Relaxed structures from a DFT study of Se on Si's site at the quadruple Shockley stacking fault (4,4) on (0001) in SiC (P63mc); 4H polytype

They can include metastable forms, forms that only their symmetry keeps from distorting, and reference structures, such as a clean host or a free molecule. Many lattices were held, and may come from another functional. Learned potentials proposed many of the starting structures, and made any amorphous part.

A periodic cell with the fault and a point defect at one site (144 C, 1 Se and 143 Si atoms), relaxed in r2SCAN:
288
Lattice="9.2277 -5.3276 0 0 10.6552 0 0 0 30.1986" pbc="T T T"
Si 4.619 -2.667 0.009
Si 7.695 -2.666 0.01
Si 0.005 -0.003 0.009
Si 3.081 -0.003 0.009
Si 6.157 -0.003 0.01
Si 1.543 2.661 0.009
Si 4.619 2.661 0.009
Si 7.695 2.661 0.009
Si 0.005 5.325 0.01
Si 3.081 5.325 0.01
Si 6.156 5.325 0.01
Si 1.543 7.989 0.009
C 4.617 -2.666 1.9
C 7.693 -2.666 1.9
C 0.003 -0.002 1.9
C 3.079 -0.002 1.899
C 6.155 -0.002 1.9
C 1.541 2.662 1.9
C 4.617 2.662 1.9
C 7.693 2.662 1.9
C 0.003 5.326 1.9
C 3.079 5.326 1.9
C 6.155 5.326 1.9
C 1.541 7.99 1.9
Si 6.154 -3.553 2.525
Si 1.541 -0.89 2.525
Si 4.616 -0.89 2.525
Si 7.692 -0.89 2.525
Si 0.003 1.774 2.525
Si 3.079 1.774 2.525
Si 6.154 1.774 2.525
Si 1.541 4.438 2.525
Si 4.616 4.438 2.525
Si 7.692 4.438 2.525
Si 0.003 7.102 2.525
Si 3.079 7.102 2.525
C 6.153 -3.553 4.409
C 1.539 -0.889 4.409
C 4.615 -0.889 4.409
C 7.691 -0.889 4.409
C 0.001 1.775 4.409
C 3.077 1.774 4.409
C 6.153 1.775 4.409
C 1.539 4.438 4.409
C 4.615 4.438 4.409
C 7.691 4.438 4.409
C 0.001 7.102 4.409
C 3.077 7.102 4.409
Si 7.691 -4.441 5.041
Si 3.077 -1.777 5.042
Si 6.152 -1.777 5.041
Si 1.539 0.887 5.041
Si 4.615 0.887 5.042
Si 7.691 0.887 5.041
Si 0.001 3.551 5.041
Si 3.076 3.55 5.041
Si 6.153 3.551 5.041
Si 1.539 6.214 5.041
Si 4.614 6.214 5.041
Si 0.001 8.879 5.041
C 7.689 -4.44 6.931
C 6.15 -1.776 6.931
C 9.227 -1.776 6.931
C 1.537 0.887 6.932
C 4.613 0.887 6.933
C 7.689 0.888 6.931
C 3.074 3.55 6.931
C 6.151 3.551 6.932
C 1.537 6.215 6.932
C 4.612 6.215 6.931
C 0 8.88 6.931
C 3.075 8.879 6.932
Si 9.227 -3.552 7.557
Si 1.537 -0.888 7.558
Si 4.612 -0.888 7.559
Si 7.688 -0.888 7.556
Si 3.075 1.775 7.558
Si 6.151 1.776 7.558
Si 9.227 1.777 7.556
Si 1.537 4.439 7.557
Si 4.611 4.438 7.556
Si 7.689 4.44 7.557
Si 3.075 7.103 7.558
Si 6.15 7.103 7.556
C 9.225 -3.551 9.441
C 1.536 -0.887 9.443
C 4.611 -0.887 9.445
C 7.687 -0.887 9.44
C 3.074 1.776 9.443
C 6.15 1.776 9.444
C 9.225 1.78 9.439
C 1.534 4.439 9.442
C 4.608 4.438 9.439
C 7.687 4.441 9.442
C 3.073 7.103 9.444
C 6.148 7.104 9.439
Si 9.227 -5.326 10.07
Si 7.686 -2.663 10.067
Si 3.071 0.001 10.074
Si 6.15 0 10.071
Si 9.224 0.005 10.064
Si 1.535 2.662 10.07
Si 4.611 2.663 10.07
Si 7.687 2.666 10.07
Si 3.072 5.327 10.07
Si 6.144 5.327 10.064
Si 1.536 7.993 10.07
Si 4.612 7.991 10.071
C 7.685 -2.662 11.95
C 9.221 0.012 11.943
C 6.138 5.326 11.943
C 9.223 -5.325 11.957
C 4.611 -2.663 11.957
C 3.069 0.003 11.964
C 6.149 0.001 11.957
C 1.533 2.665 11.957
C 4.609 2.663 11.958
C 7.685 2.669 11.957
C 3.069 5.328 11.957
C 1.535 7.994 11.958
Si 3.075 -1.775 12.583
Si 6.151 -1.776 12.585
Si 9.223 -1.76 12.566
Si 1.528 0.893 12.593
Si 4.612 0.886 12.582
Si 7.685 0.893 12.582
Si 3.07 3.552 12.582
Si 6.146 3.555 12.582
Si 9.223 3.555 12.582
Si 1.531 6.218 12.582
Si 4.607 6.216 12.582
Si 7.673 6.21 12.566
C 9.224 -1.742 14.43
C 7.658 6.201 14.43
C 3.076 -1.775 14.472
C 6.151 -1.776 14.474
C 1.514 0.901 14.506
C 4.613 0.887 14.471
C 7.682 0.896 14.468
C 3.073 3.553 14.473
C 6.144 3.554 14.471
C 9.225 3.553 14.473
C 1.532 6.22 14.471
C 4.603 6.217 14.468
Si 9.141 -3.503 15.074
Si 4.615 -0.889 15.1
Si 7.687 -0.884 15.106
Si 3.077 1.778 15.079
Si 6.15 1.782 15.102
Si 9.221 1.777 15.099
Si 1.527 4.439 15.09
Si 4.609 4.444 15.099
Si 7.684 4.448 15.09
Si 3.068 7.101 15.102
Si 6.146 7.103 15.106
Si 1.536 9.765 15.08
C 8.847 -3.333 16.824
C 4.615 -0.889 16.999
C 7.652 -0.814 17.001
C 3.194 1.796 16.989
C 6.16 1.8 16.999
C 9.224 1.782 16.997
C 1.523 4.434 16.989
C 4.606 4.438 16.997
C 7.687 4.454 16.989
C 3.059 7.083 16.999
C 6.068 7.099 17.002
C 1.579 9.653 16.989
Si 6.154 -1.777 17.615
Si 9.166 -1.736 17.59
Si 4.673 0.871 17.638
Si 7.681 0.921 17.628
Si 9.202 3.541 17.628
Si 3.071 3.578 17.628
Si 6.149 3.563 17.62
Si 1.527 6.211 17.62
Si 4.581 6.206 17.627
Si 7.624 6.249 17.59
Si 3.12 8.836 17.639
Se 1.584 0.86 17.663
C 7.703 -4.443 19.498
C 6.164 -1.784 19.512
C 4.64 0.878 19.523
C 7.703 0.889 19.518
C 0.009 3.541 19.498
C 3.083 3.544 19.513
C 6.161 3.549 19.511
C 1.544 6.208 19.511
C 4.618 6.203 19.518
C 0.009 8.876 19.513
C 3.097 8.861 19.523
C 1.603 0.85 19.648
Si 7.702 -2.672 20.135
Si 6.176 -0.011 20.147
Si 4.629 2.658 20.142
Si 7.696 2.659 20.145
Si 0.009 5.319 20.137
Si 3.083 5.324 20.145
Si 6.163 5.323 20.137
Si 1.55 7.981 20.142
Si 4.635 7.974 20.147
Si 3.14 -0.038 20.184
Si 1.548 2.682 20.156
Si 9.216 5.309 20.156
C 7.702 -2.671 22.027
C 0.011 -0.006 22.036
C 6.168 -0.009 22.035
C 1.549 2.656 22.035
C 4.625 2.657 22.029
C 7.701 2.659 22.031
C 0.012 5.32 22.028
C 3.085 5.32 22.031
C 6.164 5.321 22.028
C 1.549 7.985 22.029
C 4.63 7.981 22.035
C 3.106 -0.018 22.057
Si 6.166 -3.56 22.658
Si 1.554 -0.898 22.661
Si 4.639 -0.903 22.674
Si 7.704 -0.897 22.658
Si 0.008 1.771 22.659
Si 3.092 1.766 22.661
Si 6.164 1.768 22.657
Si 1.548 4.436 22.662
Si 4.625 4.434 22.656
Si 7.698 4.432 22.662
Si 0.011 7.096 22.656
Si 3.088 7.096 22.657
C 6.164 -3.559 24.544
C 1.548 -0.895 24.545
C 7.702 -0.895 24.544
C 0.011 1.769 24.544
C 3.087 1.77 24.545
C 6.162 1.77 24.543
C 1.548 4.433 24.545
C 4.624 4.434 24.542
C 7.7 4.433 24.545
C 0.01 7.097 24.542
C 3.086 7.097 24.543
C 4.63 -0.898 24.554
Si 7.7 -4.446 25.177
Si 3.087 -1.783 25.178
Si 6.166 -1.784 25.181
Si 1.548 0.882 25.176
Si 4.625 0.881 25.178
Si 7.7 0.881 25.175
Si 0.011 3.546 25.177
Si 3.086 3.546 25.176
Si 6.161 3.546 25.175
Si 1.548 6.21 25.175
Si 4.625 6.21 25.175
Si 0.01 8.873 25.176
C 7.698 -4.445 27.067
C 3.084 -1.781 27.067
C 6.162 -1.782 27.07
C 1.546 0.883 27.066
C 4.622 0.883 27.067
C 7.698 0.883 27.066
C 0.009 3.547 27.067
C 3.084 3.547 27.066
C 6.16 3.547 27.066
C 1.546 6.211 27.066
C 4.622 6.211 27.066
C 0.008 8.874 27.066
Si 6.16 -3.557 27.693
Si 1.546 -0.893 27.692
Si 4.622 -0.893 27.692
Si 7.698 -0.893 27.693
Si 0.008 1.771 27.692
Si 3.084 1.771 27.692
Si 6.16 1.772 27.692
Si 1.546 4.435 27.692
Si 4.622 4.435 27.692
Si 7.697 4.435 27.692
Si 0.008 7.099 27.691
Si 3.084 7.099 27.692
C 6.157 -3.555 29.577
C 1.543 -0.891 29.576
C 4.619 -0.891 29.576
C 7.695 -0.891 29.577
C 0.005 1.773 29.576
C 3.081 1.773 29.576
C 6.157 1.773 29.576
C 1.543 4.437 29.576
C 4.619 4.437 29.576
C 7.695 4.437 29.576
C 0.005 7.101 29.576
C 3.081 7.1 29.576

A periodic cell with the fault and a point defect at one site (144 C, 1 Se and 143 Si atoms), relaxed in r2SCAN:
288
Lattice="9.2277 -5.3276 0 0 10.6552 0 0 0 30.1986" pbc="T T T"
Si 4.614 -2.664 0.005
Si 7.69 -2.664 0.005
Si 0 0 0.005
Si 3.076 0 0.005
Si 6.152 -0.001 0.005
Si 1.538 2.663 0.005
Si 4.613 2.663 0.005
Si 7.689 2.663 0.005
Si 0 5.327 0.005
Si 3.076 5.327 0.005
Si 6.151 5.327 0.005
Si 1.538 7.991 0.005
C 4.614 -2.664 1.896
C 7.69 -2.664 1.897
C 0 0 1.897
C 3.076 0 1.897
C 6.152 0 1.897
C 1.538 2.664 1.897
C 4.614 2.664 1.897
C 7.69 2.664 1.896
C 0 5.327 1.896
C 3.076 5.328 1.896
C 6.152 5.327 1.896
C 1.538 7.991 1.897
Si 6.152 -3.552 2.52
Si 1.538 -0.888 2.52
Si 4.614 -0.888 2.52
Si 7.69 -0.888 2.52
Si 0 1.776 2.521
Si 3.076 1.776 2.521
Si 6.152 1.775 2.52
Si 1.538 4.44 2.52
Si 4.614 4.44 2.52
Si 7.689 4.439 2.52
Si 0 7.103 2.52
Si 3.076 7.103 2.52
C 6.152 -3.552 4.405
C 1.538 -0.888 4.407
C 4.615 -0.889 4.405
C 7.69 -0.887 4.405
C 0 1.776 4.407
C 3.076 1.776 4.407
C 6.152 1.775 4.405
C 1.538 4.441 4.405
C 4.613 4.44 4.405
C 7.689 4.439 4.405
C -0.001 7.104 4.405
C 3.077 7.104 4.405
Si 3.077 -1.776 5.035
Si 6.154 -1.777 5.035
Si 1.538 0.888 5.038
Si 4.615 0.887 5.035
Si 7.69 0.888 5.038
Si 0 3.553 5.035
Si 3.076 3.553 5.035
Si 6.15 3.551 5.035
Si 1.538 6.218 5.035
Si 4.614 6.216 5.038
Si 7.689 6.215 5.035
Si -0.001 8.879 5.035
C 3.079 -1.776 6.927
C 6.157 -1.779 6.925
C 1.538 0.888 6.933
C 4.616 0.886 6.927
C 7.69 0.888 6.932
C 6.147 3.549 6.925
C 0.001 3.555 6.927
C 3.075 3.555 6.927
C 9.225 3.552 6.927
C 1.538 6.222 6.925
C 4.614 6.216 6.932
C 7.688 6.213 6.927
Si 9.222 -3.548 7.548
Si 4.621 -0.892 7.545
Si 3.081 1.779 7.548
Si 1.538 4.448 7.545
Si 7.683 4.436 7.545
Si 1.538 9.761 7.548
Si 6.153 -3.552 7.555
Si 7.691 -0.889 7.555
Si 6.151 1.775 7.555
Si 4.613 4.439 7.555
Si 0 7.105 7.555
Si 3.076 7.105 7.555
C 6.152 -3.553 9.445
C 9.215 -3.544 9.435
C 4.625 -0.895 9.426
C 7.691 -0.887 9.445
C 3.089 1.783 9.435
C 6.152 1.774 9.445
C 4.613 4.44 9.445
C 7.679 4.433 9.426
C 1.538 4.453 9.426
C -0.001 7.104 9.445
C 3.077 7.104 9.445
C 1.538 9.752 9.435
Si 3.082 -0.003 10.029
Si 1.538 2.67 10.029
Si 9.222 5.324 10.029
Si 4.615 -2.665 10.068
Si 7.686 -2.661 10.069
Si 6.154 -0.001 10.067
Si 4.619 2.666 10.069
Si 7.689 2.662 10.068
Si 0 5.329 10.068
Si 3.077 5.329 10.068
Si 6.15 5.327 10.067
Si 1.538 7.986 10.069
C 3.215 -0.081 11.93
C 1.538 2.825 11.93
C 9.088 5.247 11.93
C 7.694 -2.666 11.966
C 6.162 -0.004 11.959
C 9.226 0.011 11.959
C 4.61 2.662 11.966
C 7.682 2.657 11.959
C 3.078 5.338 11.959
C 6.142 5.324 11.959
C 1.538 7.996 11.966
C 4.622 7.984 11.959
Se 1.538 0.888 12.077
Si 6.15 -1.775 12.597
Si 9.198 -1.743 12.621
Si 4.657 0.897 12.621
Si 7.69 0.888 12.591
Si 9.214 3.51 12.62
Si 3.105 3.585 12.621
Si 6.154 3.553 12.597
Si 1.538 6.213 12.597
Si 4.614 6.215 12.592
Si 7.646 6.225 12.621
Si 3.09 8.837 12.621
C 7.688 -4.437 14.489
C 6.15 -1.775 14.482
C 9.224 -1.776 14.489
C 4.615 0.89 14.489
C 7.69 0.888 14.48
C 3.079 3.552 14.489
C 6.153 3.552 14.482
C 1.538 6.213 14.482
C 4.614 6.215 14.48
C 0.001 8.876 14.489
C 3.074 8.876 14.489
C 1.538 0.887 14.569
Si 6.15 -3.549 15.121
Si 1.538 -0.869 15.117
Si 4.611 -0.887 15.117
Si 7.687 -0.888 15.121
Si 0.017 1.766 15.117
Si 3.059 1.766 15.117
Si 6.153 1.778 15.121
Si 1.538 4.436 15.117
Si 4.617 4.439 15.121
Si 7.692 4.441 15.117
Si 0.001 7.101 15.121
Si 3.074 7.101 15.121
C 6.148 -3.551 17.009
C 9.218 -3.546 17.017
C 4.612 -0.887 17.008
C 7.687 -0.886 17.009
C 3.086 1.781 17.017
C 6.155 1.777 17.009
C 1.538 4.437 17.008
C 4.617 4.441 17.009
C 7.691 4.44 17.008
C -0.001 7.1 17.009
C 3.076 7.1 17.009
C 1.538 9.755 17.017
Si 7.689 -4.437 17.635
Si 6.149 -1.775 17.634
Si 9.225 -1.778 17.636
Si 1.538 0.887 17.622
Si 4.614 0.891 17.636
Si 7.69 0.888 17.635
Si 3.079 3.55 17.636
Si 6.154 3.553 17.634
Si 1.538 6.212 17.634
Si 4.614 6.215 17.635
Si 0.002 8.877 17.636
Si 3.073 8.877 17.636
C 3.077 -1.777 19.521
C 6.152 -1.776 19.52
C 1.538 0.888 19.517
C 4.615 0.886 19.521
C 7.69 0.888 19.521
C 0 3.553 19.521
C 3.076 3.553 19.521
C 6.152 3.551 19.52
C 9.226 3.55 19.521
C 1.538 6.215 19.52
C 4.614 6.215 19.521
C 7.688 6.214 19.521
Si 4.614 -2.664 20.147
Si 7.69 -2.665 20.145
Si 0.001 0 20.144
Si 3.075 0 20.144
Si 6.152 -0.001 20.147
Si 1.538 2.662 20.144
Si 4.613 2.663 20.146
Si 7.689 2.663 20.147
Si 0 5.327 20.147
Si 3.075 5.327 20.147
Si 6.152 5.327 20.147
Si 1.538 7.991 20.145
C 4.614 -2.665 22.033
C 7.689 -2.665 22.032
C 0 -0.001 22.032
C 3.076 0 22.032
C 6.152 -0.001 22.033
C 1.538 2.663 22.032
C 4.614 2.663 22.033
C 7.689 2.663 22.033
C 0 5.327 22.033
C 3.076 5.328 22.033
C 6.151 5.327 22.033
C 1.538 7.991 22.032
Si 6.152 -3.552 22.658
Si 1.538 -0.888 22.657
Si 4.613 -0.888 22.657
Si 7.69 -0.889 22.658
Si 0 1.775 22.657
Si 3.075 1.775 22.657
Si 6.152 1.775 22.658
Si 1.538 4.439 22.657
Si 4.614 4.439 22.658
Si 7.69 4.439 22.657
Si 0 7.103 22.658
Si 3.076 7.103 22.658
C 6.152 -3.553 24.544
C 1.538 -0.889 24.543
C 4.613 -0.888 24.543
C 7.689 -0.889 24.544
C 0 1.775 24.543
C 3.076 1.775 24.543
C 6.151 1.775 24.544
C 1.538 4.439 24.544
C 4.614 4.439 24.544
C 7.689 4.439 24.544
C 0 7.103 24.544
C 3.076 7.103 24.544
Si 7.69 -4.44 25.173
Si 3.076 -1.776 25.173
Si 6.151 -1.777 25.173
Si 1.538 0.887 25.173
Si 4.613 0.887 25.173
Si 7.689 0.887 25.173
Si 0 3.551 25.173
Si 3.076 3.551 25.173
Si 6.152 3.551 25.173
Si 1.538 6.215 25.173
Si 4.614 6.215 25.173
Si 0 8.879 25.173
C 7.689 -4.44 27.065
C 3.075 -1.776 27.065
C 6.151 -1.776 27.065
C 1.538 0.887 27.065
C 4.613 0.887 27.065
C 7.689 0.887 27.065
C 0 3.551 27.065
C 3.075 3.551 27.065
C 6.151 3.551 27.065
C 1.538 6.215 27.065
C 4.613 6.215 27.065
C 0 8.879 27.065
Si 6.151 -3.552 27.688
Si 1.538 -0.889 27.688
Si 4.613 -0.888 27.688
Si 7.689 -0.889 27.688
Si 0 1.775 27.688
Si 3.075 1.775 27.688
Si 6.151 1.775 27.688
Si 1.538 4.439 27.688
Si 4.613 4.439 27.688
Si 7.69 4.439 27.688
Si 0 7.103 27.688
Si 3.075 7.103 27.688
C 6.152 -3.552 29.573
C 1.538 -0.888 29.574
C 4.614 -0.888 29.573
C 7.69 -0.888 29.574
C 0 1.775 29.574
C 3.076 1.775 29.574
C 6.151 1.775 29.574
C 1.538 4.439 29.573
C 4.613 4.439 29.573
C 7.689 4.439 29.573
C 0 7.103 29.573
C 3.076 7.103 29.574

A periodic cell with the fault and a point defect at one site (144 C, 1 Se and 143 Si atoms), relaxed in r2SCAN:
288
Lattice="9.2277 -5.3276 0 0 10.6552 0 0 0 30.1986" pbc="T T T"
Si 7.689 -2.665 0.006
Si 3.075 -0.001 0.006
Si 6.151 -0.001 0.006
Si 9.227 -0.001 0.005
Si 1.537 2.663 0.006
Si 4.613 2.663 0.006
Si 7.689 2.663 0.005
Si 3.075 5.327 0.006
Si 6.151 5.327 0.005
Si 9.227 5.327 0.006
Si 1.537 7.99 0.006
Si 4.613 7.991 0.005
C 7.689 -2.665 1.897
C 3.075 -0.001 1.897
C 6.151 -0.001 1.897
C 1.537 2.662 1.897
C 4.613 2.663 1.897
C 7.689 2.663 1.896
C -0.001 5.326 1.896
C 3.075 5.326 1.897
C 6.151 5.326 1.896
C 9.227 5.326 1.897
C 1.537 7.99 1.897
C 4.613 7.99 1.896
Si 9.226 -3.553 2.521
Si 4.613 -0.889 2.521
Si 7.689 -0.889 2.521
Si 3.075 1.775 2.521
Si 6.151 1.775 2.521
Si 9.226 1.774 2.521
Si 1.537 4.438 2.521
Si 4.613 4.439 2.521
Si 7.688 4.438 2.521
Si 3.075 7.102 2.521
Si 6.151 7.102 2.521
Si 1.537 9.766 2.521
C 9.226 -3.553 4.406
C 4.613 -0.89 4.407
C 7.689 -0.889 4.406
C 3.075 1.774 4.406
C 6.151 1.774 4.406
C 9.226 1.774 4.405
C 1.537 4.439 4.407
C 4.613 4.439 4.406
C 7.688 4.438 4.406
C 3.075 7.102 4.406
C 6.15 7.101 4.405
C 1.536 9.765 4.406
Si 6.152 -1.779 5.037
Si 9.226 -1.777 5.038
Si 1.536 0.886 5.037
Si 4.613 0.887 5.037
Si 7.689 0.886 5.039
Si 6.15 3.55 5.038
Si 9.225 3.55 5.037
Si 3.075 3.55 5.037
Si 1.537 6.216 5.036
Si 4.613 6.214 5.039
Si 7.687 6.213 5.037
Si 3.075 8.878 5.038
C 3.075 -1.776 6.93
C 6.155 -1.78 6.927
C 1.536 0.886 6.928
C 4.613 0.886 6.929
C 7.689 0.886 6.93
C 6.149 3.549 6.928
C 9.224 3.549 6.927
C 0 3.55 6.93
C 3.075 3.551 6.929
C 1.537 6.219 6.927
C 4.612 6.215 6.93
C 7.687 6.212 6.927
Si 4.619 -0.891 7.547
Si 3.074 1.774 7.549
Si 1.538 4.445 7.547
Si 9.223 -3.557 7.551
Si 7.69 -0.89 7.556
Si 6.151 1.774 7.556
Si 9.226 1.776 7.556
Si 4.613 4.439 7.556
Si 7.686 4.437 7.556
Si 3.075 7.104 7.556
Si 6.151 7.1 7.556
Si 1.532 9.765 7.551
C 9.222 -3.557 9.436
C 4.627 -0.892 9.432
C 7.693 -0.89 9.443
C 3.072 1.773 9.444
C 6.152 1.774 9.442
C 9.227 1.777 9.444
C 4.612 4.439 9.442
C 7.686 4.437 9.435
C 1.541 4.452 9.432
C 3.076 7.106 9.443
C 6.153 7.101 9.444
C 1.531 9.764 9.436
Si 3.076 -0.021 10.019
Si 1.521 2.673 10.019
Si 7.691 -2.666 10.073
Si 6.158 0.001 10.072
Si 4.619 2.666 10.067
Si 7.688 2.667 10.074
Si 0 5.33 10.07
Si 3.08 5.331 10.072
Si 6.154 5.324 10.074
Si 9.224 5.325 10.088
Si 1.537 7.992 10.072
Si 4.616 7.989 10.07
C 3.192 -0.101 11.888
C 4.623 2.668 11.949
C 1.509 2.814 11.888
C 9.178 5.298 11.94
C 4.625 -2.67 11.961
C 7.682 -2.668 11.961
C 6.17 -0.002 11.962
C 7.689 2.658 11.962
C 0 5.339 11.961
C 3.084 5.344 11.962
C 6.147 5.329 11.962
C 1.531 7.986 11.961
Si 6.152 -1.776 12.59
Si 9.181 -1.75 12.586
Si 4.646 0.902 12.597
Si 7.694 0.895 12.587
Si 3.105 3.572 12.597
Si 6.16 3.556 12.581
Si 9.226 3.567 12.581
Si 1.538 6.215 12.59
Si 4.623 6.215 12.587
Si 7.702 6.205 12.581
Si 3.075 8.825 12.586
Se 1.946 1.123 12.75
C 6.149 -1.778 14.478
C 9.225 -1.781 14.474
C 4.622 0.878 14.486
C 7.69 0.885 14.477
C 6.149 3.55 14.476
C 9.221 3.545 14.476
C 3.071 3.563 14.486
C 1.534 6.214 14.478
C 4.611 6.216 14.477
C 7.68 6.213 14.476
C 3.07 8.879 14.474
C 1.509 0.871 14.639
Si 9.18 -3.545 15.134
Si 4.615 -0.892 15.114
Si 7.683 -0.887 15.11
Si 3.103 1.791 15.126
Si 6.156 1.773 15.113
Si 9.223 1.771 15.106
Si 1.536 4.442 15.114
Si 4.614 4.444 15.113
Si 7.688 4.438 15.108
Si 3.073 7.096 15.11
Si 6.146 7.102 15.106
Si 1.52 9.723 15.135
C 9.221 -3.547 17.018
C 4.611 -0.89 17.007
C 7.688 -0.888 17.003
C 3.085 1.781 17.019
C 6.153 1.776 17.006
C 9.227 1.775 17.002
C 1.535 4.438 17.007
C 4.615 4.44 17.006
C 7.689 4.44 17.004
C 3.075 7.101 17.003
C 6.15 7.103 17.002
C 1.539 9.759 17.018
Si 6.15 -1.777 17.629
Si 9.225 -1.771 17.636
Si 1.541 0.89 17.632
Si 4.617 0.888 17.635
Si 7.689 0.888 17.629
Si 9.223 3.548 17.634
Si 3.077 3.554 17.635
Si 6.152 3.552 17.63
Si 1.536 6.215 17.629
Si 4.614 6.215 17.629
Si 7.684 6.214 17.634
Si 3.078 8.874 17.637
C 6.151 -1.776 19.516
C 9.226 -1.774 19.52
C 1.537 0.888 19.518
C 4.615 0.887 19.52
C 7.689 0.888 19.516
C 3.075 3.554 19.52
C 6.151 3.552 19.517
C 9.226 3.551 19.519
C 1.537 6.216 19.516
C 4.613 6.216 19.516
C 7.688 6.215 19.519
C 3.076 8.878 19.52
Si 9.227 -5.328 20.144
Si 4.614 -2.665 20.145
Si 7.689 -2.664 20.145
Si 3.076 0 20.145
Si 6.152 -0.001 20.145
Si 1.537 2.664 20.145
Si 4.613 2.664 20.145
Si 7.688 2.663 20.145
Si -0.001 5.329 20.145
Si 3.075 5.329 20.145
Si 6.15 5.327 20.145
Si 1.537 7.991 20.145
C 9.227 -5.328 22.03
C 4.614 -2.664 22.031
C 7.689 -2.664 22.031
C 3.075 0 22.031
C 6.152 -0.001 22.031
C 9.227 0.001 22.031
C 1.537 2.664 22.031
C 4.613 2.664 22.031
C 7.688 2.663 22.031
C 3.075 5.328 22.031
C 6.15 5.327 22.031
C 1.537 7.991 22.031
Si 6.151 -3.552 22.657
Si 9.227 -3.552 22.656
Si 1.537 -0.888 22.656
Si 4.613 -0.888 22.656
Si 7.689 -0.888 22.657
Si 3.075 1.776 22.656
Si 6.151 1.776 22.657
Si 9.227 1.776 22.657
Si 1.537 4.44 22.656
Si 4.613 4.44 22.657
Si 7.689 4.44 22.656
Si 3.075 7.104 22.657
C 6.151 -3.552 24.542
C 9.227 -3.552 24.542
C 1.537 -0.888 24.542
C 4.613 -0.888 24.542
C 7.689 -0.888 24.542
C 3.075 1.776 24.542
C 6.151 1.776 24.542
C 9.227 1.776 24.542
C 1.537 4.439 24.542
C 4.613 4.439 24.542
C 7.689 4.439 24.542
C 3.075 7.103 24.542
Si 7.689 -4.44 25.173
Si 3.075 -1.776 25.173
Si 6.151 -1.776 25.173
Si 9.227 -1.776 25.173
Si 1.537 0.888 25.173
Si 4.613 0.888 25.173
Si 7.689 0.888 25.173
Si 3.075 3.551 25.173
Si 6.151 3.552 25.173
Si 9.227 3.551 25.173
Si 1.537 6.215 25.173
Si 4.613 6.215 25.173
C 6.151 -1.777 27.064
C 9.226 -1.777 27.064
C 1.537 0.887 27.064
C 4.613 0.887 27.064
C 7.688 0.887 27.064
C 3.075 3.551 27.064
C 6.151 3.551 27.064
C 9.227 3.551 27.064
C 1.537 6.215 27.064
C 4.613 6.215 27.064
C 7.689 6.215 27.064
C 3.075 8.879 27.064
Si 9.227 -3.552 27.688
Si 4.613 -0.889 27.688
Si 7.689 -0.889 27.688
Si 3.075 1.775 27.688
Si 6.15 1.775 27.688
Si 9.227 1.775 27.688
Si 1.537 4.439 27.688
Si 4.613 4.439 27.688
Si 7.689 4.439 27.688
Si 3.075 7.103 27.688
Si 6.151 7.103 27.688
Si 1.537 9.767 27.688
C 9.227 -3.553 29.573
C 4.613 -0.889 29.573
C 7.689 -0.889 29.573
C 3.075 1.775 29.573
C 6.151 1.775 29.573
C 9.227 1.775 29.573
C 1.537 4.439 29.573
C 4.613 4.439 29.573
C 7.689 4.439 29.573
C 3.075 7.103 29.573
C 6.151 7.103 29.573
C 1.537 9.766 29.573
